Relaxed point defects in Ca3MoO6 (R-3)

Each is one defect in a periodic cell, named by the atoms that it adds and removes. Nearby atoms may have rearranged, and its site needn't be the most stable one. Unless it was free, the lattice is the bulk crystal's, which may come from another functional.

One Ca vacancy (Ca23Mo8O48, charge +1, atomic moments summing to 0.8 μB), loosely relaxed in r2SCAN:
79
Lattice="0 0 -10.9386 -9.3468 5.3964 -3.6462 9.3468 5.3964 -3.6462" pbc="T T T"
O 0.611 9.343 -17.178
Ca -1.398 8.933 -16.038
O -4.052 6.603 -15.358
O 3.078 8.296 -15.388
O 5.33 6.592 -15.348
O -0.889 9.55 -13.808
O 0.618 3.955 -13.473
O -1.519 5.568 -13.491
O 7.826 5.563 -13.472
O 0.988 6.6 -13.444
Ca 2.483 8.325 -13.269
Ca -3.788 5.887 -13.184
Ca 5.632 5.874 -13.189
Mo 0.139 10.504 -12.59
Ca -1.438 3.527 -12.365
Ca -7.019 5.024 -12.391
Ca 2.37 5.038 -12.328
Ca -0.843 7.37 -12.219
O -5.612 6.844 -12.073
O 3.866 6.89 -12.072
O -3.092 7.862 -12.11
O 3.09 2.891 -11.732
O -3.67 3.941 -11.687
O 5.713 3.979 -11.717
O 0.696 9.183 -11.552
Mo -4.641 8.075 -10.98
Mo -0.034 0.125 -10.877
Mo 4.504 8.12 -10.759
O -0.927 4.376 -10.345
O 1.66 5.228 -10.187
O -7.745 5.079 -10.139
O -0.595 7.012 -10.059
O 1.044 1.183 -9.859
O -4.044 6.633 -9.837
O 5.221 6.686 -9.778
O 3.054 8.316 -9.73
Ca 6.148 4.524 -9.561
Ca 2.291 3.029 -9.547
Ca -3.085 4.542 -9.535
Ca 0.81 8.6 -9.242
Mo 0.013 5.368 -9.111
Ca -6.044 6.247 -8.747
Ca -2.322 7.781 -8.694
Ca 3.168 6.15 -8.632
O -5.14 4.051 -8.454
O 4.121 4.091 -8.483
O -1.006 9.63 -8.44
O -2.875 2.427 -8.238
O 7.826 5.71 -8.235
O 0.695 3.98 -8.094
O -1.59 5.581 -8.055
O 1.031 6.68 -8.019
O -1.784 2.216 -7.453
O -5.649 6.834 -6.576
O 3.737 6.778 -6.507
O -3.051 7.868 -6.516
O 3.172 2.899 -6.173
O 5.647 3.925 -6.221
O -3.787 3.941 -6.147
Ca 0.916 3.308 -5.995
Ca -2.306 5.745 -5.896
Ca 7.06 5.722 -5.92
Ca 1.48 7.242 -5.894
Mo -4.651 8.098 -5.477
Mo 4.708 8.073 -5.47
Ca 3.855 4.862 -5.05
Ca -2.404 2.444 -5.013
Ca -5.61 4.991 -4.984
O -7.825 5.237 -4.862
O -0.909 4.152 -4.832
O 1.571 5.164 -4.802
O -0.552 6.82 -4.775
O 0.9 1.324 -4.662
Mo 0.036 5.376 -3.664
O -3.044 2.478 -2.881
O -5.255 4.176 -2.88
O 4.106 4.22 -2.863
Ca 1.455 1.83 -2.311
O -0.572 1.465 -1.186

One Ca vacancy (Ca23Mo8O48, charge +4), loosely relaxed in r2SCAN:
79
Lattice="0 0 -10.9386 -9.3468 5.3964 -3.6462 9.3468 5.3964 -3.6462" pbc="T T T"
O 0.594 9.505 -17.115
Ca -1.419 8.936 -15.92
O -4.02 6.63 -15.372
O 5.366 6.592 -15.384
O 3.084 8.264 -15.381
O 4.086 4.223 -13.781
O -0.886 9.497 -13.742
O -1.522 5.569 -13.582
O 0.623 3.932 -13.511
O 7.839 5.543 -13.481
O 0.998 6.558 -13.422
Ca -3.785 5.868 -13.211
Ca 5.615 5.897 -13.161
Ca 2.501 8.261 -13.244
Mo 0.174 10.494 -12.568
Ca -1.47 3.53 -12.491
Ca -0.886 7.435 -12.411
Ca -6.954 4.953 -12.308
Ca 2.343 5 -12.284
O -5.648 6.806 -12.115
O -3.122 7.849 -12.121
O 3.85 6.838 -11.979
O 3.056 2.844 -11.763
O -3.668 3.926 -11.75
O 5.689 3.974 -11.702
O 0.72 9.185 -11.509
Mo -4.671 8.057 -11.009
Mo 4.553 8.109 -10.729
O -1.002 4.613 -10.558
O -7.729 5.037 -10.108
O -0.58 7.182 -10.149
O 1.538 5 -9.975
O -4.062 6.613 -9.877
O 5.208 6.688 -9.703
O 3.103 8.351 -9.694
Ca 2.423 2.921 -9.631
Ca -3.161 4.51 -9.624
Ca 6.141 4.543 -9.55
Mo -0.152 5.623 -9.335
Ca 0.944 8.617 -9.274
O -1.827 2.701 -8.787
Ca -6.026 6.209 -8.74
Ca -2.485 7.777 -8.706
Ca 3.182 6.129 -8.616
O -1.037 9.583 -8.583
O -5.089 3.976 -8.479
O 4.08 4.058 -8.519
O 7.857 5.754 -8.255
O 0.659 2.371 -8.16
O -0.345 3.323 -8.103
O -1.58 5.622 -8.15
O 0.969 6.624 -8.051
O -2.636 2.05 -7.878
O -5.619 6.812 -6.582
O 3.717 6.756 -6.516
O -3.024 7.909 -6.53
O 5.63 3.925 -6.261
O 3.183 2.879 -6.183
O -3.751 3.975 -6.184
Ca 6.932 5.775 -6.075
Ca 0.942 3.235 -5.978
Ca -2.27 5.775 -5.889
Ca 1.485 7.259 -5.896
Mo -4.631 8.111 -5.497
Mo 4.695 8.058 -5.504
Ca -2.355 2.46 -5.108
Ca 3.843 4.856 -5.034
Ca -5.539 5.015 -4.974
O -0.877 4.153 -4.88
O 1.574 5.174 -4.858
O -0.513 6.853 -4.786
O 0.948 1.294 -4.614
O -7.824 5.314 -4.605
Mo 9.1 5.301 -3.781
Mo 0.069 5.363 -3.703
O -3.071 2.482 -2.973
O -5.295 4.16 -2.887
Ca 1.498 1.849 -2.326
O -0.542 1.48 -1.054

One Ca vacancy (Ca23Mo8O48, charge +3, atomic moments summing to 0.9 μB), loosely relaxed in r2SCAN:
79
Lattice="0 0 -10.9386 -9.3468 5.3964 -3.6462 9.3468 5.3964 -3.6462" pbc="T T T"
O 0.517 9.401 -17.129
Mo 4.65 8.102 -16.369
Ca -1.482 8.929 -15.932
O 3.027 8.33 -15.353
O -4.061 6.641 -15.349
O 5.305 6.615 -15.345
O 4.066 4.221 -13.787
O -0.952 9.552 -13.746
O 0.567 3.932 -13.482
O 7.742 5.497 -13.527
O -1.562 5.566 -13.496
O 0.935 6.593 -13.416
Ca -3.824 5.884 -13.175
Ca 2.433 8.333 -13.199
Ca 5.544 5.959 -13.127
Mo 0.114 10.561 -12.57
Ca -1.495 3.528 -12.371
Ca -7.022 5.011 -12.392
Ca -0.931 7.503 -12.44
Ca 2.316 5.034 -12.325
O -5.654 6.855 -12.066
O -3.145 7.89 -12.112
O 3.69 6.845 -11.99
O 3.03 2.895 -11.754
O -3.705 3.966 -11.676
O 5.644 3.985 -11.69
O 0.659 9.211 -11.558
Mo -4.659 8.08 -10.955
O -0.952 4.359 -10.32
O -7.859 5.179 -10.174
O -0.595 7.116 -10.206
O 1.574 5.103 -10.038
O -4.053 6.64 -9.834
O 5.25 6.712 -9.713
O 3.14 8.35 -9.72
O 0.756 1.425 -9.584
Ca 2.53 3.041 -9.619
Ca -3.182 4.439 -9.491
Ca 6.102 4.6 -9.547
Mo -0.111 5.625 -9.337
Ca 1.004 8.63 -9.331
O -0.084 2.009 -8.671
Ca -6.06 6.249 -8.714
Ca 3.24 6.27 -8.658
Ca -2.452 7.78 -8.673
O -1.001 9.56 -8.588
O -5.287 4.115 -8.454
O 4.106 4.135 -8.424
O -3.168 2.468 -8.316
O 7.818 5.81 -8.24
O 0.505 3.092 -8.142
O -1.511 5.604 -8.1
O 0.97 6.597 -8.045
Mo -4.658 2.714 -7.276
O -5.668 6.835 -6.55
O 3.689 6.807 -6.479
O -3.056 7.895 -6.52
O 3.16 2.915 -6.156
O 5.639 3.927 -6.187
O -3.754 4.01 -6.165
Ca 6.929 5.795 -6.009
Ca -2.316 5.766 -5.884
Ca 1.447 7.247 -5.873
Ca 0.955 3.278 -5.813
Ca -2.484 2.528 -4.983
Ca -5.545 4.936 -5.03
Ca 3.835 4.891 -5.025
O -0.907 4.172 -4.862
O 1.557 5.197 -4.774
O -0.575 6.846 -4.74
O -7.828 5.301 -4.564
O 0.925 1.313 -4.545
Mo 9.098 5.296 -3.753
Mo 0.005 5.379 -3.644
O -3.085 2.519 -2.864
O -5.299 4.188 -2.86
Ca 1.46 1.842 -2.243
Mo 4.677 2.714 -1.839
O -0.618 1.422 -1.128

One Ca vacancy (Ca23Mo8O48, charge +4), loosely relaxed in HSE06:
79
Lattice="0 0 -10.9386 -9.3468 5.3964 -3.6462 9.3468 5.3964 -3.6462" pbc="T T T"
O 0.595 9.548 -17.12
Mo -4.639 8.112 -16.411
Ca -1.406 8.937 -15.929
O -4.038 6.631 -15.368
O 5.343 6.6 -15.384
O 3.098 8.273 -15.395
O 4.087 4.209 -13.758
O -0.877 9.507 -13.75
O 7.799 5.495 -13.551
O -1.51 5.557 -13.611
O 0.625 3.939 -13.53
O 1.006 6.542 -13.454
Ca 2.528 8.25 -13.262
Ca -3.781 5.872 -13.205
Ca 5.613 5.9 -13.134
Mo 0.181 10.498 -12.59
Ca -1.459 3.541 -12.476
Ca -0.887 7.433 -12.46
Ca -6.944 4.954 -12.297
Ca 2.338 5.003 -12.277
O -5.643 6.821 -12.102
O -3.135 7.859 -12.112
O 3.845 6.844 -11.96
O -0.512 1.495 -11.945
O 3.068 2.861 -11.726
O -3.658 3.909 -11.746
O 5.694 3.95 -11.704
O 0.712 9.204 -11.539
Mo -4.672 8.063 -11.015
Mo 4.562 8.109 -10.727
O -0.983 4.657 -10.542
O -0.572 7.221 -10.191
O -7.723 5.023 -10.102
O 1.516 5.012 -9.935
O -4.056 6.631 -9.874
O 5.196 6.699 -9.703
O 3.119 8.368 -9.719
Ca 2.369 2.923 -9.583
Ca -3.14 4.517 -9.628
Ca 6.138 4.548 -9.564
Mo -0.149 5.705 -9.359
Ca 0.96 8.659 -9.325
O -1.728 2.684 -8.728
Ca -6.006 6.218 -8.72
Ca -2.51 7.816 -8.69
Ca 3.183 6.139 -8.605
O -1.023 9.601 -8.599
O -5.052 3.953 -8.485
O 4.071 4.052 -8.502
O 7.875 5.747 -8.267
O -1.529 5.659 -8.159
O 0.554 2.235 -8.15
O -0.526 3.161 -8.082
O 0.974 6.691 -8.095
O -2.599 2.015 -7.825
O -5.63 6.831 -6.554
O 3.724 6.774 -6.511
O -3.056 7.891 -6.518
O 5.615 3.927 -6.269
O 3.192 2.874 -6.189
O -3.757 3.966 -6.19
Ca 6.916 5.769 -6.091
Ca 0.947 3.196 -5.994
Ca -2.272 5.775 -5.873
Ca 1.483 7.262 -5.906
Mo 4.706 8.056 -5.501
Ca -2.354 2.454 -5.11
Ca 3.837 4.853 -5.023
Ca -5.548 5.016 -4.957
O -0.861 4.151 -4.889
O 1.561 5.165 -4.879
O -0.5 6.845 -4.781
O 0.95 1.276 -4.625
O -7.837 5.302 -4.633
Mo 9.098 5.305 -3.791
Mo 0.08 5.349 -3.722
O -3.076 2.475 -2.959
O -5.272 4.157 -2.868
Ca 1.507 1.858 -2.31

One Ca vacancy (Ca23Mo8O48, charge +3, atomic moments summing to 0.9 μB), loosely relaxed in HSE06:
79
Lattice="0 0 -10.9386 -9.3468 5.3964 -3.6462 9.3468 5.3964 -3.6462" pbc="T T T"
O 0.526 9.417 -17.133
Mo 4.651 8.099 -16.365
Ca -1.472 8.928 -15.935
O 3.042 8.339 -15.357
O 5.282 6.623 -15.348
O -4.085 6.651 -15.349
O -0.954 9.557 -13.746
O 7.743 5.473 -13.558
O 0.566 3.942 -13.495
O -1.55 5.565 -13.502
O 0.929 6.587 -13.437
Ca -3.819 5.891 -13.178
Ca 2.438 8.333 -13.208
Ca 5.547 5.954 -13.135
Mo 0.111 10.554 -12.577
Ca -0.936 7.509 -12.453
Ca -1.489 3.526 -12.362
Ca -7.01 5.011 -12.384
Ca 2.314 5.042 -12.321
O -5.637 6.867 -12.059
O -3.15 7.889 -12.09
O 3.687 6.857 -11.99
O 3.043 2.915 -11.752
O -3.705 3.943 -11.673
O 5.655 3.97 -11.695
O 0.636 9.229 -11.558
Mo -4.66 8.085 -10.954
O -0.953 4.396 -10.318
O -7.881 5.162 -10.174
O -0.58 7.117 -10.227
O 1.553 5.093 -10.017
O -4.064 6.66 -9.831
O 5.247 6.718 -9.736
O 3.147 8.349 -9.732
O 0.763 1.409 -9.567
Ca 2.531 3.041 -9.614
Ca 6.1 4.6 -9.552
Ca -3.185 4.453 -9.497
Ca 1.016 8.629 -9.355
Mo -0.113 5.651 -9.344
Ca -6.054 6.257 -8.697
Ca 3.24 6.276 -8.654
Ca -2.465 7.794 -8.664
O -0.056 1.953 -8.638
O -0.985 9.557 -8.582
O -5.293 4.116 -8.437
O 4.111 4.129 -8.419
O -3.201 2.479 -8.332
O 7.832 5.829 -8.27
O 0.504 3.023 -8.103
O -1.495 5.626 -8.11
O 0.963 6.618 -8.061
Mo -4.659 2.714 -7.281
O 3.689 6.831 -6.478
O -5.672 6.858 -6.537
O -3.073 7.878 -6.513
O 3.167 2.918 -6.166
O 5.633 3.929 -6.192
O -3.756 4 -6.175
Ca 6.932 5.79 -6.013
Ca -2.313 5.761 -5.893
Ca 1.441 7.246 -5.882
Ca 0.957 3.264 -5.778
Ca -2.504 2.536 -4.967
Ca -5.543 4.926 -5.027
Ca 3.828 4.892 -5.024
O -0.909 4.176 -4.846
O 1.541 5.196 -4.776
O -0.576 6.836 -4.736
O 0.929 1.295 -4.557
O -7.84 5.295 -4.586
Mo 9.105 5.283 -3.759
Mo 0.001 5.379 -3.648
O -3.09 2.501 -2.85
O -5.277 4.184 -2.848
O 4.086 4.21 -2.846
Ca 1.465 1.847 -2.229
Mo 4.681 2.716 -1.835
O -0.613 1.408 -1.111

One Ca vacancy (Ca23Mo8O48, charge +2, atomic moments summing to 1.7 μB), loosely relaxed in HSE06:
79
Lattice="0 0 -10.9386 -9.3468 5.3964 -3.6462 9.3468 5.3964 -3.6462" pbc="T T T"
O 0.584 9.355 -17.165
Ca -1.415 8.914 -16.025
O -4.077 6.584 -15.373
O 3.077 8.306 -15.398
O 5.283 6.603 -15.34
O -0.89 9.563 -13.794
O 0.595 3.95 -13.489
O -1.519 5.568 -13.484
O 7.806 5.571 -13.434
O 0.974 6.589 -13.43
Ca 2.482 8.302 -13.297
Ca 5.579 5.763 -13.237
Ca -3.798 5.895 -13.194
Mo 0.132 10.506 -12.585
Ca -1.447 3.524 -12.353
Ca -7.03 5.027 -12.382
Ca 2.341 5.014 -12.323
Ca -0.857 7.367 -12.202
O -5.618 6.861 -12.063
O 3.918 6.903 -12.077
O -3.114 7.864 -12.095
O 3.092 2.881 -11.726
O -3.685 3.931 -11.694
O 5.683 3.94 -11.72
O 0.648 9.218 -11.52
Mo -4.656 8.096 -10.995
Mo -0.063 0.129 -10.842
Mo 4.44 8.129 -10.744
O -0.948 4.376 -10.319
O 1.627 5.209 -10.174
O -7.756 5.05 -10.113
O -0.602 7.005 -10.042
O 5.313 6.726 -9.905
O 0.989 1.18 -9.82
O -4.078 6.674 -9.831
O 3.029 8.301 -9.732
Ca 6.146 4.511 -9.574
Ca -3.123 4.655 -9.603
Ca 2.271 3.021 -9.545
Ca 0.759 8.61 -9.192
Mo -0.011 5.376 -9.114
Ca -6.059 6.282 -8.744
Ca -2.353 7.804 -8.679
Ca 3.135 6.125 -8.614
O -5.094 4.013 -8.457
O 4.119 4.097 -8.495
O -2.156 2.404 -8.401
O -1.041 9.643 -8.393
O 7.829 5.753 -8.27
O 0.64 3.988 -8.086
O -1.601 5.579 -8.066
O 1.022 6.657 -8.015
O -1.244 2.247 -7.624
O -5.68 6.816 -6.558
O 3.734 6.808 -6.518
O -3.096 7.852 -6.511
O 3.164 2.92 -6.201
O -3.76 3.896 -6.227
O 5.622 3.934 -6.244
Ca 0.932 3.351 -5.96
Ca 7.052 5.713 -5.912
Ca -2.306 5.75 -5.904
Ca 1.458 7.245 -5.893
Mo -4.679 8.068 -5.471
Mo 4.686 8.072 -5.464
Ca 3.833 4.865 -5.056
Ca -5.647 5.006 -4.955
Ca -2.43 2.47 -4.93
O -0.919 4.159 -4.822
O -7.851 5.238 -4.818
O 1.551 5.188 -4.768
O -0.564 6.809 -4.751
O 0.896 1.318 -4.688
Mo 0.021 5.382 -3.647
O -5.244 4.161 -2.878
O 4.075 4.172 -2.87
O -3.054 2.46 -2.849
Ca 1.423 1.811 -2.304
O -0.59 1.454 -1.137

One Ca vacancy (Ca23Mo8O48, charge +1, atomic moments summing to 0.8 μB), loosely relaxed in HSE06:
79
Lattice="0 0 -10.9386 -9.3468 5.3964 -3.6462 9.3468 5.3964 -3.6462" pbc="T T T"
O 0.611 9.353 -17.174
Ca -1.397 8.923 -16.043
O -4.065 6.614 -15.364
O 3.098 8.306 -15.392
O 5.315 6.601 -15.346
O -0.886 9.568 -13.813
O 0.613 3.958 -13.486
O -1.507 5.562 -13.494
O 7.84 5.559 -13.479
O 0.983 6.593 -13.45
Ca 2.496 8.314 -13.279
Ca -3.785 5.891 -13.189
Ca 5.634 5.876 -13.191
Mo 0.132 10.506 -12.604
Ca -1.435 3.525 -12.357
Ca -7.011 5.021 -12.385
Ca 2.365 5.039 -12.319
Ca -0.843 7.357 -12.204
O -5.606 6.854 -12.064
O 3.872 6.898 -12.062
O -3.099 7.863 -12.098
O 3.112 2.903 -11.735
O -3.663 3.92 -11.69
O 5.72 3.964 -11.725
O 0.669 9.208 -11.556
Mo -4.64 8.075 -10.979
Mo -0.035 0.125 -10.869
Mo 4.497 8.122 -10.754
O -0.927 4.394 -10.334
O 1.647 5.214 -10.177
O -7.757 5.062 -10.134
O -0.577 7.009 -10.055
O 1.041 1.168 -9.869
O -4.05 6.645 -9.846
O 5.214 6.698 -9.789
O 3.053 8.315 -9.755
Ca 2.293 3.025 -9.552
Ca 6.144 4.52 -9.567
Ca -3.092 4.545 -9.536
Ca 0.805 8.597 -9.226
Mo 0.008 5.363 -9.107
Ca -6.038 6.262 -8.743
Ca -2.317 7.782 -8.695
Ca 3.166 6.143 -8.625
O 4.124 4.082 -8.477
O -5.145 4.047 -8.437
O -1.003 9.633 -8.43
O 7.838 5.722 -8.252
O -2.865 2.432 -8.242
O 0.678 3.99 -8.099
O -1.579 5.586 -8.062
O 1.037 6.665 -8.019
O -1.804 2.22 -7.494
O -5.656 6.854 -6.57
O 3.742 6.798 -6.501
O -3.071 7.852 -6.517
O 3.177 2.906 -6.187
O -3.799 3.934 -6.153
O 5.64 3.918 -6.232
Ca 0.919 3.325 -5.99
Ca -2.303 5.742 -5.9
Ca 7.066 5.711 -5.921
Ca 1.48 7.243 -5.898
Mo -4.65 8.101 -5.479
Mo 4.714 8.07 -5.471
Ca -2.412 2.446 -5.006
Ca 3.858 4.861 -5.043
Ca -5.615 5 -4.972
O -7.827 5.238 -4.858
O -0.904 4.156 -4.822
O 1.565 5.17 -4.785
O -0.548 6.811 -4.761
O 0.899 1.314 -4.689
Mo 0.037 5.374 -3.663
O -3.05 2.461 -2.873
O -5.231 4.167 -2.873
O 4.12 4.213 -2.855
Ca 1.45 1.824 -2.313
O -0.569 1.455 -1.167

One Ca vacancy (Ca23Mo8O48), loosely relaxed in HSE06:
79
Lattice="0 0 -10.9386 -9.3468 5.3964 -3.6462 9.3468 5.3964 -3.6462" pbc="T T T"
O 0.587 9.334 -17.104
Ca -1.44 8.953 -16.016
O -4.068 6.63 -15.319
O 5.293 6.605 -15.337
O 3.121 8.324 -15.308
Mo 0.001 5.399 -14.554
O -1 9.544 -13.85
O -5.242 4.178 -13.757
O 7.788 5.493 -13.59
O 0.605 3.961 -13.465
O 0.965 6.609 -13.463
O -1.511 5.595 -13.419
Ca -3.796 5.896 -13.144
Ca 5.6 5.955 -13.141
Ca 2.36 8.449 -13.127
Mo -4.642 2.687 -12.721
Mo 4.685 2.707 -12.743
Ca -1.447 3.471 -12.392
Ca -0.877 7.659 -12.444
Ca -7.034 5.036 -12.338
Ca 2.358 5.064 -12.329
O -5.639 6.871 -12.064
O -3.166 7.896 -12.063
O 3.708 6.873 -12.02
O 0.603 9.272 -11.773
O 3.087 2.946 -11.691
O -3.615 3.941 -11.674
O 5.681 3.975 -11.716
Mo -0.02 0.045 -10.882
O -0.889 4.153 -10.201
O -7.748 5.174 -10.168
O -0.58 6.957 -10.237
O 1.619 5.228 -10.04
O 1.032 1.131 -9.897
O -4.091 6.675 -9.816
O 5.258 6.667 -9.765
O 3.143 8.308 -9.768
Ca 2.284 2.977 -9.589
Ca 0.912 8.826 -9.621
Ca -3.193 4.483 -9.481
Ca 6.109 4.551 -9.542
Mo 0.041 5.696 -9.134
O -0.138 3.703 -9.033
Ca -6.123 6.232 -8.679
Ca 3.298 6.306 -8.651
Ca -2.407 7.863 -8.659
O -0.914 9.547 -8.504
O -3.221 2.495 -8.373
O -5.252 4.149 -8.391
O 4.04 4.108 -8.431
O 7.749 5.589 -8.087
O -1.5 5.693 -8.085
O 1.01 6.658 -7.966
Mo -4.65 2.705 -7.281
Mo 4.642 2.692 -7.306
O 3.68 6.833 -6.465
O -5.623 6.857 -6.507
O -3.072 7.855 -6.498
O -0.536 1.515 -6.424
O 3.092 2.911 -6.185
O 5.569 3.928 -6.174
O -3.724 3.931 -6.131
Ca -2.34 5.734 -5.852
Ca 7.064 5.696 -5.905
Ca 1.494 7.284 -5.769
Ca 0.869 3.107 -5.66
Mo -0.018 0.027 -5.54
Ca -2.349 2.345 -5.066
Ca -5.551 4.87 -5.004
Ca 3.804 4.884 -5.025
O -7.785 5.192 -4.81
O 1.516 5.169 -4.779
O -0.956 4.176 -4.743
O -0.587 6.82 -4.734
O 1.029 1.228 -4.372
O -3.082 2.458 -2.867
O 4.088 4.204 -2.845
Ca 1.48 1.804 -2.211
O -0.566 1.415 -1.163

One Ca vacancy (Ca23Mo8O48, charge -2), loosely relaxed in HSE06:
79
Lattice="0 0 -10.9386 -9.3468 5.3964 -3.6462 9.3468 5.3964 -3.6462" pbc="T T T"
O 0.577 9.355 -17.089
Ca -1.433 8.942 -15.983
O 3.084 8.301 -15.356
O -4.079 6.604 -15.344
O 5.271 6.594 -15.345
O -0.997 9.486 -13.803
O 7.786 5.504 -13.551
O 0.588 3.963 -13.466
O -1.531 5.597 -13.481
O 0.949 6.598 -13.481
Ca -3.81 5.897 -13.17
Ca 2.342 8.439 -13.151
Ca 5.59 5.945 -13.148
Mo 4.676 2.7 -12.75
Ca -7.046 5.038 -12.354
Ca -1.452 3.534 -12.348
Ca 2.335 5.059 -12.331
Ca -0.854 7.572 -12.297
O -5.641 6.867 -12.063
O 3.711 6.872 -12.062
O -3.159 7.865 -12.07
O 3.097 2.925 -11.696
O -3.675 3.934 -11.691
O 5.676 3.963 -11.708
O 0.627 9.281 -11.737
Mo -0.033 0.061 -10.88
Mo -4.687 8.076 -10.939
O -0.938 4.369 -10.299
O -7.752 5.161 -10.181
O 1.629 5.202 -10.187
O -0.61 6.997 -10.131
O 1.011 1.171 -9.888
O -4.09 6.655 -9.826
O 5.246 6.652 -9.796
O 3.147 8.317 -9.815
Ca 2.246 3.048 -9.505
Ca -3.132 4.504 -9.494
Ca 6.127 4.532 -9.524
Ca 0.866 8.667 -9.532
Mo 0.001 5.411 -9.124
Mo 9.333 5.401 -9.148
Ca -6.139 6.234 -8.697
Ca 3.187 6.263 -8.725
Ca -2.298 7.78 -8.704
O -0.939 9.595 -8.465
O -3.213 2.495 -8.394
O -5.25 4.147 -8.413
O 4.079 4.107 -8.417
O -1.593 5.637 -8.062
O 1.013 6.765 -8.108
O 0.671 4.085 -8.048
O 7.738 5.573 -8.049
Mo -4.651 2.7 -7.3
O -5.648 6.845 -6.521
O 3.69 6.813 -6.509
O -3.083 7.86 -6.505
O -0.61 1.435 -6.438
O 3.125 2.894 -6.17
O 5.594 3.907 -6.168
O -3.728 3.911 -6.131
Ca 0.82 3.181 -5.969
Ca -2.335 5.719 -5.893
Ca 7.047 5.705 -5.881
Ca 1.437 7.238 -5.945
Mo 4.672 8.074 -5.456
Ca -2.352 2.325 -5.061
Ca -5.577 4.866 -5.041
Ca 3.796 4.867 -5.043
O -0.949 4.154 -4.776
O -7.814 5.191 -4.803
O 1.517 5.161 -4.799
O -0.579 6.801 -4.794
O 1.009 1.242 -4.414
Mo 0.007 5.379 -3.657
O -3.093 2.461 -2.871
O -5.266 4.175 -2.855
O 4.087 4.195 -2.859
Ca 1.451 1.804 -2.243
O -0.584 1.449 -1.147

One Ca vacancy (Ca23Mo8O48, charge -1, atomic moments summing to 0.8 μB), relaxed in HSE06:
79
Lattice="0 0 -10.9386 -9.3468 5.3964 -3.6462 9.3468 5.3964 -3.6462" pbc="T T T"
O 0.619 9.431 -17.088
Mo -4.67 8.081 -16.395
Mo 4.66 8.089 -16.392
Ca -1.438 8.919 -16.006
O -4.081 6.598 -15.34
O 5.245 6.599 -15.343
O 3.085 8.312 -15.338
O 7.705 5.293 -13.886
O -0.994 9.491 -13.809
O 0.588 3.974 -13.468
O -1.533 5.61 -13.493
O 0.945 6.601 -13.48
Ca -3.812 5.909 -13.167
Ca 5.567 5.914 -13.178
Ca 2.339 8.431 -13.123
Ca -1.45 3.558 -12.369
Ca -6.995 5.046 -12.26
Ca 2.327 5.059 -12.325
Ca -0.864 7.57 -12.285
O -5.651 6.892 -12.089
O 3.72 6.855 -12.056
O -3.167 7.874 -12.065
O 3.087 2.91 -11.691
O -3.675 3.945 -11.701
O 5.687 3.961 -11.726
O 0.618 9.275 -11.707
Mo 0.129 0.145 -10.867
O -0.927 4.388 -10.316
O 1.627 5.23 -10.18
O -7.744 5.149 -10.145
O -0.635 7.028 -10.101
O -4.11 6.633 -9.847
O 5.253 6.65 -9.787
O 3.15 8.324 -9.815
O 0.931 1.24 -9.749
Ca 2.285 3.102 -9.495
Ca -3.134 4.476 -9.508
Ca 6.129 4.531 -9.528
Ca 0.902 8.6 -9.547
Mo -0.004 5.41 -9.114
Mo 9.318 5.395 -9.128
Ca -6.137 6.22 -8.699
Ca 3.199 6.278 -8.715
Ca -2.373 7.707 -8.71
O -3.198 2.45 -8.409
O -5.226 4.128 -8.411
O 4.084 4.125 -8.409
O -1.013 9.556 -8.401
O 0.668 4.088 -8.052
O -1.604 5.61 -8.067
O 1.012 6.772 -8.096
O 7.75 5.566 -8.008
Mo -4.628 2.678 -7.311
Mo 4.654 2.689 -7.292
O -5.657 6.818 -6.513
O 3.69 6.828 -6.507
O -3.102 7.823 -6.507
O -0.626 1.418 -6.432
O 3.119 2.889 -6.175
O 5.588 3.897 -6.153
O -3.713 3.895 -6.137
Ca 0.811 3.175 -5.971
Ca -2.322 5.701 -5.892
Ca 1.447 7.247 -5.938
Ca 6.992 5.736 -5.834
Ca -5.528 4.852 -5.058
Ca -2.35 2.323 -5.041
Ca 3.778 4.861 -5.043
O -0.946 4.155 -4.768
O -7.831 5.204 -4.777
O 1.512 5.169 -4.807
O -0.572 6.813 -4.81
O 1.008 1.255 -4.422
Mo 0.009 5.395 -3.664
O -3.088 2.46 -2.855
O -5.284 4.184 -2.852
O 4.07 4.17 -2.861
Ca 1.477 1.869 -2.313
O -0.517 1.453 -1.128
